Relaxed structures: Fm-3m SrSe(100) on I-42m Zr3GeO8(001)

5 cells of SrSe(100) on 4 of Zr3GeO8(001), with [031] along [100]; the film is strained by +1.4% and +1.4% in the plane and −0.2% along its normal. The learned potential PET-MAD placed the film on the substrate, for up to three pairs of terminations. DFT then relaxed up to 6 Å on each side of the interface, with the rest of the substrate held and the rest of the film rigid, and the same atoms of each slab alone.

The interface (16 Ge, 128 O, 30 Se, 30 Sr and 48 Zr atoms), relaxed in r2SCAN+rVV10:
252
Lattice="10.0177 0 0 0 10.0177 0 0 0 51.84" pbc="T T F"
O 1.163 1.177 6.737
O 6.172 1.177 6.737
O 3.839 3.853 6.738
O 8.848 3.853 6.738
O 1.163 6.186 6.737
O 6.172 6.186 6.737
O 3.839 8.861 6.738
O 8.848 8.861 6.738
Zr 2.498 0.009 7.695
Zr 7.507 0.009 7.695
Zr 5.004 2.514 7.696
Zr 10.013 2.514 7.696
Zr 2.498 5.018 7.695
Zr 7.507 5.018 7.695
Zr 5.004 7.523 7.696
Zr 10.013 7.523 7.696
O 3.505 1.508 8.587
O 8.514 1.508 8.587
O 1.502 3.511 8.586
O 6.511 3.511 8.586
O 3.505 6.516 8.587
O 8.514 6.516 8.587
O 1.502 8.52 8.586
O 6.511 8.52 8.586
O 1.074 1.077 9.413
O 6.083 1.077 9.413
O 3.936 3.934 9.412
O 8.945 3.934 9.412
O 1.074 6.085 9.413
O 6.083 6.085 9.413
O 3.936 8.943 9.412
O 8.945 8.943 9.412
Ge 0 0 10.324
Ge 5.009 0 10.324
Zr 2.503 2.506 10.3
Zr 7.512 2.506 10.3
Ge 0 5.009 10.324
Ge 5.009 5.009 10.324
Zr 2.503 7.514 10.3
Zr 7.512 7.514 10.3
O 3.93 1.078 11.236
O 8.939 1.078 11.236
O 1.079 3.932 11.236
O 6.088 3.932 11.236
O 3.93 6.087 11.236
O 8.939 6.087 11.236
O 1.079 8.941 11.236
O 6.088 8.941 11.236
O 1.519 1.519 11.979
O 6.528 1.519 11.979
O 3.49 3.49 11.979
O 8.499 3.49 11.979
O 1.519 6.528 11.979
O 6.528 6.528 11.979
O 3.49 8.499 11.979
O 8.499 8.499 11.979
Zr 2.504 0 12.931
Zr 7.513 0 12.931
Zr 0 2.504 12.931
Zr 5.009 2.504 12.931
Zr 2.504 5.009 12.931
Zr 7.513 5.009 12.931
Zr 0 7.513 12.931
Zr 5.009 7.513 12.931
O 4.023 0.986 13.882
O 9.032 0.986 13.882
O 0.986 4.023 13.882
O 5.994 4.023 13.882
O 4.023 5.994 13.882
O 9.032 5.994 13.882
O 0.986 9.032 13.882
O 5.994 9.032 13.882
O 1.435 1.435 14.607
O 6.444 1.435 14.607
O 3.573 3.573 14.607
O 8.582 3.573 14.607
O 1.435 6.444 14.607
O 6.444 6.444 14.607
O 3.573 8.582 14.607
O 8.582 8.582 14.607
Zr 0 0 15.544
Zr 5.009 0 15.544
Ge 2.504 2.504 15.544
Ge 7.513 2.504 15.544
Zr 0 5.009 15.544
Zr 5.009 5.009 15.544
Ge 2.504 7.513 15.544
Ge 7.513 7.513 15.544
O 3.573 1.435 16.481
O 8.582 1.435 16.481
O 1.435 3.573 16.481
O 6.444 3.573 16.481
O 3.573 6.444 16.481
O 8.582 6.444 16.481
O 1.435 8.582 16.481
O 6.444 8.582 16.481
O 0.986 0.986 17.206
O 5.994 0.986 17.206
O 4.023 4.023 17.206
O 9.032 4.023 17.206
O 0.986 5.994 17.206
O 5.994 5.994 17.206
O 4.023 9.032 17.206
O 9.032 9.032 17.206
Zr 2.504 0 18.158
Zr 7.513 0 18.158
Zr 0 2.504 18.158
Zr 5.009 2.504 18.158
Zr 2.504 5.009 18.158
Zr 7.513 5.009 18.158
Zr 0 7.513 18.158
Zr 5.009 7.513 18.158
O 3.49 1.519 19.11
O 8.499 1.519 19.11
O 1.519 3.49 19.11
O 6.528 3.49 19.11
O 3.49 6.528 19.11
O 8.499 6.528 19.11
O 1.519 8.499 19.11
O 6.528 8.499 19.11
O 1.069 1.069 19.834
O 6.078 1.069 19.834
O 3.94 3.94 19.834
O 8.949 3.94 19.834
O 1.069 6.078 19.834
O 6.078 6.078 19.834
O 3.94 8.949 19.834
O 8.949 8.949 19.834
Ge 0 0 20.771
Ge 5.009 0 20.771
Zr 2.504 2.504 20.771
Zr 7.513 2.504 20.771
Ge 0 5.009 20.771
Ge 5.009 5.009 20.771
Zr 2.504 7.513 20.771
Zr 7.513 7.513 20.771
O 3.893 1.035 21.663
O 8.919 1.051 21.689
O 1.061 3.922 21.667
O 6.089 3.961 21.716
O 3.959 6.09 21.701
O 8.951 6.075 21.71
O 1.071 8.934 21.672
O 6.079 8.953 21.7
O 1.485 1.511 22.419
O 3.519 3.503 22.443
O 1.533 6.488 22.376
O 3.464 8.499 22.431
O 6.504 1.557 22.475
O 8.498 3.475 22.478
O 8.472 8.471 22.536
O 6.559 6.568 22.567
Zr 0.03 7.404 23.349
Zr 2.449 -0.001 23.376
Zr 7.461 0.015 23.363
Zr 0.002 2.459 23.414
Zr 5.058 2.659 23.449
Zr 7.582 5.009 23.426
Zr 2.595 5.058 23.393
Zr 5.001 7.617 23.384
O 3.954 1.126 24.22
O 1.131 3.926 24.224
O 0.795 9.041 24.221
O 8.964 0.923 24.32
O 4.159 6.053 24.323
O 6.029 4.2 24.39
O 9.012 6.024 24.398
O 5.978 9.094 24.353
O 1.525 6.409 24.957
O 3.465 8.768 25.04
O 1.376 1.402 25.079
O 3.661 3.649 25.136
O 8.639 3.523 25.232
O 6.351 1.577 25.262
Zr 4.854 0.247 25.93
Ge 2.484 2.535 25.918
O 6.458 6.507 25.881
O 8.373 8.659 25.856
Zr 0.16 4.899 25.976
Ge 2.44 7.591 25.957
Zr 9.93 9.953 25.973
Zr 4.982 5.159 26.133
Ge 7.522 2.547 26.252
O 1.288 8.66 26.717
O 3.598 6.619 26.822
Ge 7.147 7.835 26.842
O 3.494 1.447 26.887
O 1.519 3.578 26.918
O 8.616 1.332 26.994
O 6.45 3.748 27.026
O 5.725 8.906 27.084
O 9.891 6.123 27.295
Se 7.638 7.438 29.093
Sr 2.63 2.382 29.327
Se 3.901 5.233 29.388
Sr 0.792 6.41 29.416
Sr 4.531 8.397 29.384
Sr 8.644 0.622 29.538
Se 5.651 1.298 29.502
Sr 6.725 4.192 29.508
Se 9.663 3.474 29.62
Se 1.548 9.509 29.591
Se 4.668 8.36 32.522
Se 8.618 0.366 32.607
Sr 5.619 1.38 32.571
Se 2.656 2.41 32.574
Sr 9.687 3.416 32.616
Se 6.678 4.429 32.602
Sr 3.675 5.362 32.55
Se 0.633 6.435 32.561
Sr 1.637 9.44 32.603
Sr 7.654 7.408 32.658
Sr 8.657 0.393 35.695
Se 5.652 1.394 35.695
Sr 2.647 2.396 35.695
Se 9.659 3.398 35.695
Sr 6.654 4.4 35.695
Se 3.648 5.402 35.695
Sr 0.643 6.403 35.695
Se 7.655 7.405 35.695
Sr 4.65 8.407 35.695
Se 1.645 9.409 35.695
Se 8.657 0.393 38.815
Sr 5.652 1.394 38.815
Se 2.647 2.396 38.815
Sr 9.659 3.398 38.815
Se 6.654 4.4 38.815
Sr 3.648 5.402 38.815
Se 0.643 6.403 38.815
Sr 7.655 7.405 38.815
Se 4.65 8.407 38.815
Sr 1.645 9.409 38.815
Sr 8.665 0.395 41.94
Se 5.653 1.395 41.915
Sr 2.655 2.399 41.94
Se 9.66 3.398 41.915
Sr 6.662 4.402 41.94
Se 3.65 5.402 41.915
Sr 0.651 6.406 41.94
Se 7.657 7.405 41.915
Sr 4.658 8.409 41.94
Se 1.646 9.409 41.915
Se 8.659 0.393 45.045
Sr 5.655 1.394 44.962
Se 2.649 2.396 45.045
Sr 9.662 3.398 44.962
Se 6.656 4.4 45.045
Sr 3.652 5.401 44.962
Se 0.645 6.403 45.045
Sr 7.659 7.405 44.962
Se 4.652 8.407 45.045
Sr 1.648 9.408 44.962

The strained slab of Fm-3m SrSe(100) alone (30 Se and 30 Sr atoms), relaxed in r2SCAN+rVV10:
60
Lattice="10.0177 0 0 0 10.0177 0 0 0 28.8" pbc="T T F"
Se 5.575 1.419 6.611
Se 9.582 3.422 6.611
Se 3.571 5.426 6.611
Se 7.578 7.429 6.611
Se 1.568 9.433 6.611
Sr 8.581 0.416 6.694
Sr 2.571 2.419 6.694
Sr 6.578 4.423 6.694
Sr 0.567 6.426 6.694
Sr 4.574 8.43 6.694
Se 8.579 0.417 9.74
Sr 5.575 1.418 9.715
Se 2.568 2.421 9.74
Sr 9.582 3.422 9.715
Se 6.575 4.424 9.74
Sr 3.572 5.425 9.715
Se 0.564 6.428 9.74
Sr 7.579 7.429 9.715
Se 4.572 8.431 9.74
Sr 1.568 9.432 9.715
Sr 8.578 0.417 12.839
Se 5.572 1.419 12.839
Sr 2.567 2.421 12.839
Se 9.58 3.422 12.839
Sr 6.574 4.424 12.839
Se 3.569 5.426 12.839
Sr 0.564 6.428 12.839
Se 7.576 7.429 12.839
Sr 4.571 8.431 12.839
Se 1.565 9.433 12.839
Se 8.578 0.417 15.959
Sr 5.572 1.419 15.959
Se 2.567 2.421 15.959
Sr 9.58 3.422 15.959
Se 6.574 4.424 15.959
Sr 3.569 5.426 15.959
Se 0.564 6.428 15.959
Sr 7.576 7.429 15.959
Se 4.571 8.431 15.959
Sr 1.565 9.433 15.959
Sr 8.586 0.42 19.084
Se 5.574 1.419 19.059
Sr 2.575 2.423 19.084
Se 9.581 3.423 19.059
Sr 6.582 4.427 19.084
Se 3.57 5.426 19.059
Sr 0.572 6.43 19.084
Se 7.578 7.43 19.059
Sr 4.579 8.434 19.084
Se 1.567 9.433 19.059
Sr 5.576 1.418 22.106
Sr 9.583 3.422 22.106
Sr 3.572 5.426 22.106
Sr 7.579 7.429 22.106
Sr 1.569 9.432 22.106
Se 8.58 0.417 22.189
Se 2.569 2.421 22.189
Se 6.576 4.424 22.189
Se 0.566 6.428 22.189
Se 4.573 8.431 22.189

The interface (16 Ge, 128 O, 30 Se, 30 Sr and 48 Zr atoms), relaxed in r2SCAN+rVV10:
252
Lattice="10.0177 0 0 0 10.0177 0 0 0 51.2" pbc="T T F"
O 1.334 1.342 6.519
O 6.343 1.342 6.519
O 3.663 3.671 6.518
O 8.671 3.671 6.518
O 1.334 6.351 6.519
O 6.343 6.351 6.519
O 3.663 8.68 6.518
O 8.671 8.68 6.518
Ge 2.499 2.505 7.225
Ge 7.508 2.505 7.225
Ge 2.499 7.514 7.225
Ge 7.508 7.514 7.225
Zr 5.003 0.002 7.455
Zr 10.012 0.002 7.455
Zr 5.003 5.011 7.455
Zr 10.012 5.011 7.455
O 3.58 1.425 8.186
O 8.589 1.425 8.186
O 1.418 3.585 8.187
O 6.427 3.585 8.187
O 3.58 6.434 8.186
O 8.589 6.434 8.186
O 1.418 8.594 8.187
O 6.427 8.594 8.187
O 0.961 0.966 9.121
O 5.97 0.966 9.121
O 4.038 4.044 9.12
O 9.047 4.044 9.12
O 0.961 5.975 9.121
O 5.97 5.975 9.121
O 4.038 9.053 9.12
O 9.047 9.053 9.12
Zr 2.501 0.003 10.011
Zr 7.51 0.003 10.011
Zr 5.007 2.507 10.011
Zr 10.016 2.507 10.011
Zr 2.501 5.012 10.011
Zr 7.51 5.012 10.011
Zr 5.007 7.516 10.011
Zr 10.016 7.516 10.011
O 3.478 1.532 10.941
O 8.487 1.532 10.941
O 1.53 3.48 10.94
O 6.539 3.48 10.94
O 3.478 6.541 10.941
O 8.487 6.541 10.941
O 1.53 8.489 10.94
O 6.539 8.489 10.94
O 1.069 1.069 11.704
O 6.078 1.069 11.704
O 3.94 3.94 11.704
O 8.949 3.94 11.704
O 1.069 6.078 11.704
O 6.078 6.078 11.704
O 3.94 8.949 11.704
O 8.949 8.949 11.704
Ge 0 0 12.641
Ge 5.009 0 12.641
Zr 2.504 2.504 12.641
Zr 7.513 2.504 12.641
Ge 0 5.009 12.641
Ge 5.009 5.009 12.641
Zr 2.504 7.513 12.641
Zr 7.513 7.513 12.641
O 3.94 1.069 13.578
O 8.949 1.069 13.578
O 1.069 3.94 13.578
O 6.078 3.94 13.578
O 3.94 6.078 13.578
O 8.949 6.078 13.578
O 1.069 8.949 13.578
O 6.078 8.949 13.578
O 1.519 1.519 14.302
O 6.528 1.519 14.302
O 3.49 3.49 14.302
O 8.499 3.49 14.302
O 1.519 6.528 14.302
O 6.528 6.528 14.302
O 3.49 8.499 14.302
O 8.499 8.499 14.302
Zr 2.504 0 15.254
Zr 7.513 0 15.254
Zr 0 2.504 15.254
Zr 5.009 2.504 15.254
Zr 2.504 5.009 15.254
Zr 7.513 5.009 15.254
Zr 0 7.513 15.254
Zr 5.009 7.513 15.254
O 4.023 0.986 16.206
O 9.032 0.986 16.206
O 0.986 4.023 16.206
O 5.994 4.023 16.206
O 4.023 5.994 16.206
O 9.032 5.994 16.206
O 0.986 9.032 16.206
O 5.994 9.032 16.206
O 1.435 1.435 16.931
O 6.444 1.435 16.931
O 3.573 3.573 16.931
O 8.582 3.573 16.931
O 1.435 6.444 16.931
O 6.444 6.444 16.931
O 3.573 8.582 16.931
O 8.582 8.582 16.931
Zr 0 0 17.868
Zr 5.009 0 17.868
Ge 2.504 2.504 17.868
Ge 7.513 2.504 17.868
Zr 0 5.009 17.868
Zr 5.009 5.009 17.868
Ge 2.504 7.513 17.868
Ge 7.513 7.513 17.868
O 3.573 1.435 18.805
O 8.582 1.435 18.805
O 1.435 3.573 18.805
O 6.444 3.573 18.805
O 3.573 6.444 18.805
O 8.582 6.444 18.805
O 1.435 8.582 18.805
O 6.444 8.582 18.805
O 0.986 0.986 19.53
O 5.994 0.986 19.53
O 4.023 4.023 19.53
O 9.032 4.023 19.53
O 0.986 5.994 19.53
O 5.994 5.994 19.53
O 4.023 9.032 19.53
O 9.032 9.032 19.53
Zr 2.504 0 20.481
Zr 7.513 0 20.481
Zr 0 2.504 20.481
Zr 5.009 2.504 20.481
Zr 2.504 5.009 20.481
Zr 7.513 5.009 20.481
Zr 0 7.513 20.481
Zr 5.009 7.513 20.481
O 3.482 1.529 21.408
O 1.506 3.508 21.414
O 6.547 3.477 21.442
O 3.488 6.528 21.409
O 8.507 6.515 21.444
O 1.507 8.521 21.408
O 6.535 8.476 21.432
O 8.506 1.505 21.455
O 3.935 3.913 22.149
O 1.036 6.139 22.117
O 3.943 8.94 22.117
O 1.058 1.128 22.168
O 6.106 1.065 22.226
O 6.121 6.035 22.196
O 8.912 8.953 22.195
O 8.953 3.902 22.269
Zr 2.492 7.523 23.041
Ge 9.948 0.091 23.054
Zr 2.479 2.559 23.113
Ge 5.058 4.918 23.071
Ge 0.022 5.045 23.079
Zr 7.535 7.466 23.136
Ge 4.985 10.007 23.068
Zr 7.517 2.49 23.212
O 3.854 1.057 23.925
O 1.266 4.132 23.912
O 3.97 6.036 23.915
O 1.043 9.023 23.916
O 6.024 3.785 24.019
O 8.982 6.078 24.037
O 6.017 8.886 24.007
O 8.925 1.121 24.058
O 3.466 8.519 24.701
O 1.43 1.667 24.85
O 1.578 6.639 24.756
O 3.53 3.52 24.889
O 6.621 6.353 24.879
O 8.398 8.466 24.877
O 6.415 1.453 24.968
O 8.593 3.476 25.106
Zr 2.603 0.155 25.519
Zr 4.876 7.283 25.476
Zr 0.18 7.833 25.603
Zr 2.345 4.947 25.672
Zr 7.119 9.775 25.833
Zr 5.096 2.7 25.866
Zr 9.849 2.195 26.042
Zr 7.884 5.215 25.983
O 1.095 9.37 26.532
O 0.985 3.881 26.61
O 3.711 6.218 26.628
O 9.537 6.289 26.644
O 8.642 0.594 26.722
O 3.825 1.224 26.66
O 6.456 3.883 26.74
O 5.886 8.433 26.712
Se 9.877 2.268 28.934
Se 3.759 4.057 28.883
Sr 0.709 5.24 28.894
Se 7.659 6.168 28.885
Sr 4.743 7.197 28.939
Sr 8.978 9.352 29.027
Se 6.01 0.341 29.054
Sr 2.967 1.133 29.066
Sr 6.769 3.266 29.157
Se 1.851 8.129 29.189
Sr 5.848 0.203 32.123
Se 2.824 1.202 32.14
Sr 9.844 2.219 32.131
Sr 3.784 4.212 32.074
Se 0.775 5.191 32.085
Sr 7.813 6.231 32.101
Se 4.838 7.204 32.095
Se 8.845 9.23 32.115
Se 6.83 3.237 32.18
Sr 1.828 8.188 32.167
Se 5.82 0.206 35.231
Sr 2.815 1.208 35.231
Se 9.827 2.21 35.231
Sr 6.822 3.211 35.231
Se 3.816 4.213 35.231
Sr 0.811 5.215 35.231
Se 7.824 6.217 35.231
Sr 4.818 7.218 35.231
Se 1.813 8.22 35.231
Sr 8.825 9.222 35.231
Sr 5.82 0.206 38.351
Se 2.815 1.208 38.351
Sr 9.827 2.21 38.351
Se 6.822 3.211 38.351
Sr 3.816 4.213 38.351
Se 0.811 5.215 38.351
Sr 7.824 6.217 38.351
Se 4.818 7.218 38.351
Sr 1.813 8.22 38.351
Se 8.825 9.222 38.351
Se 5.821 0.207 41.451
Sr 2.822 1.21 41.476
Se 9.828 2.21 41.451
Sr 6.83 3.214 41.476
Se 3.818 4.214 41.451
Sr 0.819 5.218 41.476
Se 7.825 6.217 41.451
Sr 4.826 7.221 41.476
Se 1.814 8.221 41.451
Sr 8.833 9.225 41.476
Sr 5.823 0.206 44.498
Sr 9.83 2.209 44.498
Sr 3.82 4.213 44.498
Sr 7.827 6.216 44.498
Sr 1.816 8.22 44.498
Se 2.817 1.208 44.581
Se 6.824 3.211 44.581
Se 0.813 5.215 44.581
Se 4.82 7.218 44.581
Se 8.827 9.222 44.581
